Relaxed structures: Fm-3m Al(110) on Pbcn V2C(010)

6 cells of Al(110) on 3 of V2C(010), with [1-1-2] along [001]; the film is strained by +2.6% and −1.9% in the plane and +0.1% along its normal. The learned potential PET-MAD placed the film on the substrate, for up to three pairs of terminations. DFT then relaxed up to 6 Å on each side of the interface, with the rest of the substrate held and the rest of the film rigid, and the same atoms of each slab alone.

The interface (Al54C30V60), relaxed in r2SCAN+rVV10:
144
Lattice="0 4.997 0 -13.5111 0 0 0 0 40.32" pbc="T T F"
C -9.006 1.245 7.378
C -4.503 1.245 7.378
C 0.001 1.245 7.378
V -10.129 2.794 7.506
V -5.625 2.794 7.506
V -1.122 2.794 7.506
V -12.39 4.696 7.507
V -7.887 4.696 7.507
V -3.383 4.696 7.507
V -10.233 0.342 8.719
V -5.729 0.342 8.719
V -1.226 0.342 8.719
V -12.284 2.15 8.718
V -7.78 2.15 8.718
V -3.277 2.15 8.718
C -9.006 3.744 8.8
C -4.503 3.744 8.8
C 0.001 3.744 8.8
C -11.259 1.246 10.232
C -6.756 1.246 10.232
C -2.252 1.246 10.232
V -10.094 2.862 10.274
V -5.59 2.862 10.274
V -1.086 2.862 10.274
V -12.426 4.627 10.276
V -7.922 4.627 10.276
V -3.418 4.627 10.276
V -10.107 0.373 11.612
V -5.603 0.373 11.612
V -1.1 0.373 11.612
V -12.412 2.122 11.61
V -7.909 2.122 11.61
V -3.405 2.122 11.61
C -11.26 3.745 11.656
C -6.756 3.745 11.656
C -2.252 3.745 11.656
C -9.007 1.249 13.077
C -4.504 1.249 13.077
C 0 1.249 13.077
V -10.17 2.877 13.125
V -5.666 2.877 13.125
V -1.162 2.877 13.125
V -12.349 4.618 13.125
V -7.845 4.618 13.125
V -3.341 4.618 13.125
V -10.17 0.379 14.466
V -5.666 0.379 14.466
V -1.162 0.379 14.466
V -12.349 2.12 14.466
V -7.845 2.12 14.466
V -3.341 2.12 14.466
C -9.007 3.748 14.514
C -4.504 3.748 14.514
C 0 3.748 14.514
C -2.266 1.243 15.943
C -11.248 1.255 15.943
C -6.754 1.253 15.953
V -10.094 2.883 15.986
V -5.599 2.885 16.003
V -1.105 2.874 15.973
V -12.41 4.622 15.977
V -7.915 4.62 16.004
V -3.423 4.615 15.991
V -10.076 0.406 17.334
V -5.594 0.376 17.337
V -1.102 0.361 17.305
V -12.415 2.131 17.304
V -7.914 2.139 17.334
V -3.438 2.1 17.334
C -2.283 3.737 17.358
C -11.236 3.759 17.358
C -6.754 3.757 17.408
C -4.522 1.204 18.843
C -0.006 1.231 18.759
C -8.986 1.315 18.837
V -1.176 2.831 18.768
V -10.157 2.92 18.85
V -12.325 4.648 18.797
V -5.703 2.816 18.884
V -3.326 4.602 18.869
V -7.798 4.715 18.889
V -12.367 2.097 20.12
C -0.001 3.733 20.088
V -1.117 0.368 20.156
V -10.149 0.458 20.195
V -3.389 2.065 20.213
V -7.851 2.254 20.229
C -4.501 3.692 20.236
C -9.003 3.855 20.233
V -5.652 0.294 20.255
Al -1.278 2.85 21.349
Al -12.288 4.436 21.477
Al -5.639 2.704 21.631
Al -10.187 2.949 21.565
Al -3.296 4.594 21.608
Al -7.915 4.93 21.645
Al -13.064 1.515 22.642
Al -3.275 1.93 23.035
Al -5.558 0.161 23.098
Al -10.342 0.828 23.061
Al -7.947 2.576 23.11
Al -0.545 3.946 23.561
Al -7.893 0.333 24.518
Al -5.569 2.565 24.507
Al -10.055 3.677 24.539
Al -3.28 4.296 24.508
Al -1.183 1.132 24.742
Al -12.265 2.37 24.881
Al -10.045 1.375 26.041
Al -3.412 1.684 26.048
Al -7.833 3.083 26.05
Al -12.339 4.864 26.025
Al -5.602 4.925 26.012
Al -1.113 3.368 26.171
Al -7.853 0.728 27.52
Al -1.097 0.728 27.52
Al -12.356 2.394 27.52
Al -5.601 2.394 27.52
Al -10.105 4.059 27.52
Al -3.349 4.059 27.52
Al -10.106 1.559 28.957
Al -3.35 1.559 28.957
Al -7.854 3.224 28.957
Al -1.099 3.224 28.957
Al -12.358 4.89 28.957
Al -5.602 4.89 28.957
Al -7.856 0.725 30.326
Al -1.101 0.725 30.326
Al -12.36 2.391 30.326
Al -5.605 2.391 30.326
Al -10.108 4.056 30.326
Al -3.353 4.056 30.326
Al -10.109 1.556 31.794
Al -3.353 1.556 31.794
Al -7.857 3.222 31.794
Al -1.101 3.222 31.794
Al -12.361 4.887 31.794
Al -5.605 4.887 31.794
Al -7.857 0.721 33.104
Al -1.101 0.721 33.104
Al -12.361 2.386 33.104
Al -5.605 2.386 33.104
Al -10.109 4.052 33.104
Al -3.353 4.052 33.104

The strained slab of Fm-3m Al(110) alone (Al54), relaxed in r2SCAN+rVV10:
54
Lattice="0 4.997 0 -13.5111 0 0 0 0 25.6" pbc="T T F"
Al -7.886 0.76 7.127
Al -1.13 0.76 7.127
Al -12.389 2.426 7.127
Al -5.634 2.426 7.127
Al -10.138 4.091 7.127
Al -3.382 4.091 7.127
Al -10.138 1.593 8.466
Al -3.382 1.593 8.466
Al -7.886 3.259 8.466
Al -1.13 3.259 8.466
Al -12.389 4.925 8.466
Al -5.634 4.925 8.466
Al -7.885 0.761 9.939
Al -1.13 0.761 9.939
Al -12.389 2.427 9.939
Al -5.633 2.427 9.939
Al -10.137 4.092 9.939
Al -3.382 4.092 9.939
Al -10.137 1.594 11.336
Al -3.381 1.594 11.336
Al -7.885 3.26 11.336
Al -1.13 3.26 11.336
Al -12.389 4.926 11.336
Al -5.633 4.926 11.336
Al -7.884 0.762 12.792
Al -1.129 0.762 12.792
Al -12.388 2.428 12.792
Al -5.633 2.428 12.792
Al -10.136 4.093 12.792
Al -3.381 4.093 12.792
Al -10.138 1.593 14.229
Al -3.382 1.593 14.229
Al -7.886 3.258 14.229
Al -1.13 3.258 14.229
Al -12.389 4.924 14.229
Al -5.634 4.924 14.229
Al -7.888 0.759 15.599
Al -1.133 0.759 15.599
Al -12.392 2.425 15.599
Al -5.636 2.425 15.599
Al -10.14 4.09 15.599
Al -3.384 4.09 15.599
Al -10.14 1.59 17.066
Al -3.385 1.59 17.066
Al -7.888 3.256 17.066
Al -1.133 3.256 17.066
Al -12.392 4.921 17.066
Al -5.637 4.921 17.066
Al -7.889 0.755 18.376
Al -1.133 0.755 18.376
Al -12.392 2.42 18.376
Al -5.637 2.42 18.376
Al -10.14 4.086 18.376
Al -3.385 4.086 18.376

The interface (Al54C30V60), relaxed in r2SCAN+rVV10:
144
Lattice="0 4.997 0 -13.5111 0 0 0 0 40.32" pbc="T T F"
C -9.008 3.747 7.326
C -4.504 3.747 7.326
C 0 3.747 7.326
V -9.958 0.379 7.512
V -5.454 0.379 7.512
V -0.95 0.379 7.512
V -12.585 2.102 7.523
V -8.081 2.102 7.523
V -3.578 2.102 7.523
C -11.261 1.245 8.751
C -6.757 1.245 8.751
C -2.253 1.245 8.751
V -10.12 2.885 8.814
V -5.616 2.885 8.814
V -1.113 2.885 8.814
V -12.399 4.599 8.813
V -7.896 4.599 8.813
V -3.392 4.599 8.813
V -10.12 0.372 10.193
V -5.616 0.372 10.193
V -1.113 0.372 10.193
V -12.399 2.123 10.193
V -7.896 2.123 10.193
V -3.392 2.123 10.193
C -11.26 3.746 10.251
C -6.757 3.746 10.251
C -2.253 3.746 10.251
C -9.006 1.248 11.648
C -4.503 1.248 11.648
C 0.001 1.248 11.648
V -10.153 2.872 11.703
V -5.649 2.872 11.703
V -1.145 2.872 11.703
V -12.365 4.622 11.706
V -7.861 4.622 11.706
V -3.357 4.622 11.706
V -10.17 0.379 13.039
V -5.666 0.379 13.039
V -1.162 0.379 13.039
V -12.349 2.12 13.039
V -7.845 2.12 13.039
V -3.341 2.12 13.039
C -9.007 3.748 13.087
C -4.504 3.748 13.087
C 0 3.748 13.087
C -11.259 1.249 14.519
C -6.756 1.249 14.519
C -2.252 1.249 14.519
V -10.097 2.877 14.567
V -5.593 2.877 14.567
V -1.09 2.877 14.567
V -12.422 4.618 14.567
V -7.918 4.618 14.567
V -3.414 4.618 14.567
V -10.107 0.378 15.9
V -5.589 0.374 15.89
V -1.089 0.384 15.915
V -12.421 2.127 15.913
V -7.92 2.13 15.89
V -3.402 2.129 15.902
C -6.755 3.75 15.943
C -11.272 3.756 15.955
C -2.241 3.752 15.957
C -9.026 1.266 17.351
C -4.481 1.253 17.351
C -0.003 1.272 17.391
V -10.186 2.896 17.431
V -5.657 2.881 17.412
V -7.857 4.634 17.406
V -3.323 4.618 17.445
V -1.169 2.901 17.469
V -12.348 4.635 17.459
V -5.647 0.374 18.687
V -7.87 2.144 18.712
V -10.169 0.427 18.765
V -1.135 0.404 18.794
V -3.356 2.1 18.782
V -12.386 2.156 18.797
C -4.487 3.744 18.818
C -9.031 3.777 18.795
C -0.004 3.781 18.875
C -6.753 1.262 20.1
C -11.258 1.352 20.246
V -10.221 3.024 20.238
V -5.726 2.953 20.197
V -7.791 4.562 20.162
C -2.253 1.243 20.261
V -1.207 2.933 20.299
V -3.257 4.524 20.26
V -12.305 4.66 20.273
Al -5.432 0.414 21.301
Al -7.987 1.985 21.449
Al -1.038 0.346 21.623
Al -10.027 0.506 21.551
Al -3.49 2.118 21.616
Al -12.424 2.341 21.631
Al -7.064 3.986 22.67
Al -9.866 3.383 23.039
Al -12.271 0.069 23.134
Al -1.214 2.802 23.092
Al -3.51 4.494 23.058
Al -6.152 1.447 23.554
Al -1.164 0.183 24.503
Al -10.189 1.239 24.523
Al -3.446 1.865 24.517
Al -12.37 2.823 24.497
Al -5.565 3.632 24.799
Al -7.989 4.913 24.857
Al -7.932 2.42 26.039
Al -1.147 2.514 26.025
Al -10.225 3.94 26.029
Al -3.324 4.261 26.043
Al -12.417 0.646 26.076
Al -5.642 0.926 26.172
Al -10.158 1.625 27.528
Al -3.403 1.625 27.528
Al -12.41 3.29 27.528
Al -5.654 3.29 27.528
Al -7.906 4.956 27.528
Al -1.151 4.956 27.528
Al -12.409 0.79 28.965
Al -5.653 0.79 28.965
Al -7.905 2.455 28.965
Al -1.149 2.455 28.965
Al -10.157 4.121 28.965
Al -3.401 4.121 28.965
Al -10.155 1.622 30.334
Al -3.399 1.622 30.334
Al -12.406 3.287 30.334
Al -5.651 3.287 30.334
Al -7.903 4.953 30.334
Al -1.147 4.953 30.334
Al -12.406 0.787 31.802
Al -5.65 0.787 31.802
Al -7.902 2.453 31.802
Al -1.147 2.453 31.802
Al -10.154 4.118 31.802
Al -3.399 4.118 31.802
Al -10.154 1.617 33.112
Al -3.398 1.617 33.112
Al -12.406 3.283 33.112
Al -5.65 3.283 33.112
Al -7.902 4.949 33.112
Al -1.147 4.949 33.112
